Relaxed crystal structures

Y2Sc2Ge2C (I4/mmm), relaxed in r2SCAN:
{"group": "I4/mmm", "cell": {"a": 4.393, "c": 15.057}, "sites": [["Y", "4e", 0, 0, 0.1654], ["Sc", "4c", 0, 0.5, 0], ["Ge", "4e", 0, 0, 0.3666], ["C", "2a", 0, 0, 0]]}

Y4Ge2C (I4/mmm), relaxed in r2SCAN:
{"group": "I4/mmm", "cell": {"a": 4.685, "c": 15.183}, "sites": [["Y", "4e", 0, 0, 0.1681], ["Y", "4c", 0, 0.5, 0], ["Ge", "4e", 0, 0, 0.3624], ["C", "2a", 0, 0, 0]]}

YSc3Ge2C (I4mm), relaxed in r2SCAN:
{"group": "I4mm", "cell": {"a": 4.361, "c": 14.64}, "sites": [["Y", "2a", 0, 0, 0.1614], ["Sc", "2a", 0, 0, 0.832], ["Sc", "4b", 0, 0.5, -0.0092], ["Ge", "2a", 0, 0, 0.3594], ["Ge", "2a", 0, 0, 0.6313], ["C", "2a", 0, 0, 0.9866]]}

YSc3Ge2C (P4/mmm), relaxed in r2SCAN:
{"group": "P4/mmm", "cell": {"a": 4.362, "c": 14.638}, "sites": [["Y", "2g", 0, 0, 0.1696], ["Sc", "2h", 0.5, 0.5, 0.3407], ["Sc", "2f", 0, 0.5, 0], ["Sc", "2e", 0, 0.5, 0.5], ["Ge", "2g", 0, 0, 0.3678], ["Ge", "2h", 0.5, 0.5, 0.1398], ["C", "1a", 0, 0, 0], ["C", "1d", 0.5, 0.5, 0.5]]}

Y10Ge6C (P-31m), relaxed in r2SCAN:
{"group": "P-31m", "cell": {"a": 8.49, "c": 6.491}, "sites": [["Y", "6k", 0.2328, 0, 0.2288], ["Y", "2c", "1/3", "2/3", 0], ["Y", "2d", "1/3", "2/3", 0.5], ["Ge", "6k", 0.6004, 0, 0.2467], ["C", "1a", 0, 0, 0]]}

Y2Sc2Ge2C (I4/mmm), relaxed in PBEsol:
{"group": "I4/mmm", "cell": {"a": 4.354, "c": 14.892}, "sites": [["Y", "4e", 0, 0, 0.1659], ["Sc", "4c", 0, 0.5, 0], ["Ge", "4e", 0, 0, 0.3674], ["C", "2a", 0, 0, 0]]}
